Relaxed crystal structures

Sc2ZrCd (P4/mmm), relaxed in r2SCAN:
{"group": "P4/mmm", "cell": {"a": 3.289, "c": 8.464}, "sites": [["Sc", "2g", 0, 0, 0.2589], ["Zr", "1c", 0.5, 0.5, 0], ["Cd", "1d", 0.5, 0.5, 0.5]]}

ScZr3N (Pm-3m), relaxed in r2SCAN:
{"group": "Pm-3m", "cell": {"a": 4.567}, "sites": [["Sc", "1a", 0, 0, 0], ["Zr", "3c", 0, 0.5, 0.5], ["N", "1b", 0.5, 0.5, 0.5]]}

ScZr3N (Pm-3m), relaxed in PBEsol:
{"group": "Pm-3m", "cell": {"a": 4.516}, "sites": [["Sc", "1a", 0, 0, 0], ["Zr", "3c", 0, 0.5, 0.5], ["N", "1b", 0.5, 0.5, 0.5]]}

ScZrRhSi2 (C2/m), relaxed in r2SCAN:
{"group": "C2/m", "cell": {"a": 10.037, "b": 4, "c": 9.506, "beta": 118.27}, "sites": [["Sc", "4i", 0.0036, 0, 0.1771], ["Zr", "4i", 0.1838, 0, 0.5998], ["Rh", "4i", 0.2763, 0, 0.1273], ["Si", "4i", 0.3622, 0, 0.9288], ["Si", "4i", 0.4821, 0, 0.6207]]}
